Relaxed surfaces of Ca3Si4 (P63/m)

Miller indices refer to the conventional cell with roughly a = 8.5 Å, c = 14.9 Å. A slab's termination, or an adsorbate's site, needn't be the most stable one. Unless it was free, the lattice is the bulk crystal's, which may come from another functional.

A (21-30) slab (72 Ca and 96 Si atoms), relaxed in r2SCAN:
168
Lattice="14.8899 0 0 0 22.5657 0 0 0 26.3358" pbc="T T F"
Si 1.68 16.192 7.655
Si 5.789 16.184 7.676
Ca 14.683 8.142 7.933
Si 3.737 15.09 7.928
Ca 10.816 7.88 8.029
Ca 8.715 15.76 8.037
Ca 13.628 15.756 8.009
Si 11.183 4.88 8.186
Si 3.749 12.71 8.367
Ca 8.848 2.981 8.598
Ca 13.543 3.028 8.597
Ca 11.189 12.756 8.65
Si 3.718 20.67 8.663
Si 9.171 10.537 8.797
Si 13.244 10.534 8.822
Si 8.372 12.789 8.824
Si 13.996 12.842 8.752
Ca 8.81 19.594 8.782
Ca 13.528 19.581 8.755
Si 1.571 19.945 8.913
Si 5.874 19.969 8.932
Si 11.163 17.665 9.042
Si 1.667 2.353 9.083
Si 5.835 2.397 9.079
Si 13.205 5.866 9.071
Ca 6.011 10.854 9.137
Si 9.139 5.757 9.171
Ca 6.091 5.502 9.318
Ca 1.491 11.007 9.275
Ca 1.461 5.336 9.411
Si 0.877 17.6 9.426
Si 6.579 17.62 9.43
Ca 3.73 17.685 9.423
Si 3.751 3.256 9.527
Ca 1.492 14.309 9.918
Ca 5.99 14.271 9.913
Si 11.181 15.44 9.909
Si 11.181 10.026 9.996
Ca 0.206 0.021 10.232
Ca 7.264 0.032 10.254
Si 3.701 7.21 10.407
Si 1.573 8.286 10.405
Ca 3.734 0.391 10.486
Si 5.787 8.293 10.542
Si 9.176 14.306 10.591
Si 13.186 14.302 10.572
Ca 11.172 22.538 10.612
Si 11.165 19.481 10.738
Si 3.743 12.395 10.803
Ca 8.775 8.128 10.889
Ca 13.396 8.126 11.005
Si 8.321 4.846 11.344
Ca 11.182 4.855 11.315
Si 14.046 4.88 11.336
Si 3.761 4.953 11.308
Ca 8.949 17.246 11.347
Ca 13.393 17.252 11.347
Si 9.083 2.395 11.516
Si 13.268 2.441 11.496
Ca 8.879 11.606 11.686
Ca 13.452 11.623 11.674
Si 1.649 16.714 11.671
Si 5.809 16.701 11.663
Si 9.116 20.287 11.71
Si 13.223 20.295 11.66
Ca 1.481 19.74 11.914
Ca 5.957 19.727 11.91
Ca 1.42 2.942 12.034
Ca 6.05 2.959 12.014
Si 1.716 12.09 12.069
Si 5.748 12.069 12.056
Si 0.84 9.716 12.356
Ca 3.703 9.677 12.381
Si 6.554 9.698 12.406
Si 11.142 9.661 12.355
Si 3.733 17.504 12.477
Si 11.181 2.086 12.673
Ca 1.42 6.413 12.773
Ca 6.044 6.397 12.803
Si 1.676 0.173 13.017
Si 5.777 0.183 13.007
Si 11.165 7.421 13.126
Ca 11.185 14.527 13.138
Ca 0.007 14.511 13.171
Ca 3.74 14.486 13.198
Ca 7.452 14.502 13.165
Si 3.721 21.592 13.21
Si 9.121 6.274 13.319
Si 13.222 6.265 13.329
Ca 13.489 0.051 13.533
Ca 8.865 0.035 13.563
Si 3.736 4.361 13.663
Si 11.178 11.509 13.859
Si 13.999 19.316 13.93
Si 8.285 19.297 13.98
Ca 11.148 19.336 13.955
Si 3.697 19.352 13.981
Ca 8.865 3.506 14.302
Ca 13.495 3.488 14.322
Si 9.161 16.923 14.266
Si 13.193 16.944 14.28
Ca 8.926 9.273 14.422
Ca 13.402 9.286 14.426
Si 1.671 8.726 14.626
Si 5.778 8.718 14.676
Si 9.094 12.299 14.665
Si 13.254 12.312 14.673
Ca 1.434 17.407 14.65
Ca 6.007 17.39 14.661
Si 5.823 4.007 14.84
Si 1.638 4.052 14.82
Si 11.205 1.495 15.028
Si 0.877 1.601 14.991
Ca 3.737 1.593 15.021
Si 6.602 1.567 14.999
Ca 1.504 11.767 14.989
Ca 5.948 11.761 14.988
Ca 5.951 20.887 15.331
Ca 1.33 20.885 15.447
Si 11.188 16.619 15.533
Si 3.72 9.532 15.598
Ca 3.727 6.475 15.724
Si 1.732 14.707 15.745
Ca 11.179 6.057 15.849
Si 5.741 14.711 15.764
Si 13.232 20.72 15.794
Si 9.018 20.727 15.931
Si 11.146 21.803 15.929
Ca 7.651 6.426 16.103
Ca 14.709 6.416 16.082
Si 3.736 18.987 16.339
Si 3.736 13.573 16.427
Ca 8.937 14.704 16.418
Ca 13.435 14.742 16.423
Si 11.196 3.191 16.809
Ca 8.906 1.111 16.925
Ca 11.175 11.328 16.912
Si 8.322 11.413 16.91
Si 14.024 11.393 16.906
Ca 13.536 0.945 17.017
Ca 8.936 18.007 17.061
Si 1.694 0.691 17.165
Ca 13.455 18.16 17.199
Si 5.76 0.582 17.265
Si 13.28 4.05 17.257
Si 9.112 4.094 17.253
Si 3.718 11.348 17.294
Si 13.319 9.044 17.404
Si 9.016 9.068 17.423
Si 0.927 16.224 17.512
Si 1.726 18.476 17.539
Si 5.799 18.479 17.514
Ca 1.365 9.419 17.553
Ca 6.083 9.432 17.581
Si 6.551 16.171 17.584
Ca 6.098 3.419 17.739
Ca 1.404 3.466 17.738
Si 11.163 8.343 17.673
Ca 3.744 16.257 17.686
Si 11.194 16.303 17.969
Si 3.738 1.568 18.149
Ca 1.271 13.253 18.298
Ca 6.183 13.257 18.327
Ca 3.371 21.133 18.306
Si 11.182 13.923 18.408
Ca 7.238 20.871 18.403
Si 9.125 12.821 18.68
Si 13.234 12.829 18.659

A (11-22) slab (54 Ca and 72 Si atoms), relaxed in r2SCAN:
126
Lattice="14.7727 0 0 0 17.1596 0 0 0 26.1213" pbc="T T F"
Si 4.981 9.943 7.399
Ca 9.824 9.447 7.724
Ca 6.968 12.273 7.843
Ca 0.037 9.412 7.926
Ca 3.213 12.213 7.928
Ca 4.868 6.95 7.964
Si 1.934 7.031 8.05
Si 7.801 7.076 8.137
Si 10.534 3.718 8.203
Si 2.884 9.248 8.399
Ca 9.777 15.113 8.385
Si 6.925 9.168 8.463
Si 6.723 15.087 8.766
Si 12.785 15.258 8.844
Si 12.557 3.247 8.954
Si 12.194 11.087 9.039
Si 9.855 12.049 8.99
Ca 14.089 6.086 9.118
Si 12.29 8.678 9.145
Ca 7.595 4.328 9.263
Ca 10.414 6.357 9.339
Ca 14.619 13.05 9.342
Si 2.788 14.781 9.309
Ca 0.64 2.506 9.559
Ca 4.268 2.591 9.587
Si 2.447 5.113 9.586
Si 5.009 13.696 9.812
Si 2.285 16.977 9.757
Si 8.089 10.614 10.003
Si 7.789 16.815 9.996
Si 1.936 10.604 10.165
Si 11.825 16.751 10.208
Ca 4.975 10.705 10.411
Ca 9.87 1.966 10.488
Si 4.739 5.371 10.63
Si 6.731 1.623 10.796
Si 12.876 1.607 10.807
Ca 11.584 13.585 11.041
Ca 2.433 7.584 11.12
Ca 8.09 13.632 11.073
Ca 7.419 7.592 11.234
Ca 4.984 16.184 11.152
Si 12.341 7.523 11.255
Si 9.774 16.126 11.265
Ca 14.595 16.145 11.258
Ca 14.069 10.089 11.429
Ca 10.558 10.034 11.468
Si 2.728 1.188 11.595
Si 0.661 4.928 11.562
Ca 12.301 4.517 11.839
Si 9.297 4.855 11.857
Ca 2.424 13.157 11.9
Si 14.381 6.927 12.272
Si 10.262 6.976 12.296
Si 5.444 13.152 12.25
Si 14.085 13.056 12.488
Si 2.463 10.08 12.608
Si 4.976 1.476 12.659
Si 4.927 6.616 12.701
Ca 3.152 3.977 12.807
Ca 6.696 3.992 12.826
Si 4.763 8.993 12.763
Ca 0 2.221 13.061
Ca 7.386 10.801 13.061
Ca 8.076 0.45 13.295
Ca 11.621 0.465 13.315
Si 10.01 12.608 13.358
Si 9.845 14.985 13.421
Si 9.797 2.965 13.462
Si 12.31 11.521 13.514
Si 0.688 8.545 13.634
Si 4.511 14.626 13.825
Si 0.392 14.674 13.849
Si 9.329 8.449 13.871
Ca 12.349 8.444 14.221
Si 5.476 16.747 14.265
Ca 2.472 17.084 14.282
Si 12.045 3.254 14.526
Si 14.112 16.673 14.559
Ca 0.704 11.512 14.693
Ca 4.215 11.567 14.653
Ca 0.178 5.457 14.863
Si 4.999 5.476 14.856
Ca 7.353 14.01 14.887
Si 2.432 14.079 14.866
Ca 9.789 5.417 14.969
Ca 6.683 7.969 15.048
Ca 12.34 14.017 15.001
Ca 3.189 8.016 15.081
Si 1.896 2.835 15.314
Si 8.042 2.818 15.325
Si 10.033 16.231 15.491
Ca 4.903 2.476 15.633
Ca 9.797 10.896 15.711
Si 2.948 4.85 15.913
Si 12.837 10.998 15.956
Si 6.983 4.787 16.126
Si 6.684 10.987 16.119
Si 9.763 7.905 16.309
Si 12.488 4.625 16.364
Ca 10.505 1.851 16.534
Si 12.325 16.488 16.536
Ca 14.133 1.936 16.562
Si 11.985 6.82 16.813
Ca 0.154 8.551 16.779
Ca 4.359 15.245 16.782
Ca 7.178 0.114 16.858
Si 2.483 12.923 16.976
Ca 0.684 15.515 17.003
Si 4.917 9.552 17.132
Si 2.578 10.515 17.082
Si 2.215 1.194 17.168
Si 1.988 6.344 17.278
Si 8.05 6.515 17.355
Ca 4.996 6.488 17.736
Si 7.847 12.434 17.658
Si 11.889 12.354 17.723
Si 4.238 0.723 17.918
Si 6.971 14.526 17.985
Si 12.839 14.571 18.071
Ca 11.559 9.389 18.193
Ca 14.735 12.19 18.195
Ca 9.905 14.652 18.157
Ca 7.805 9.328 18.278
Ca 4.948 12.154 18.397
Si 9.792 11.659 18.723
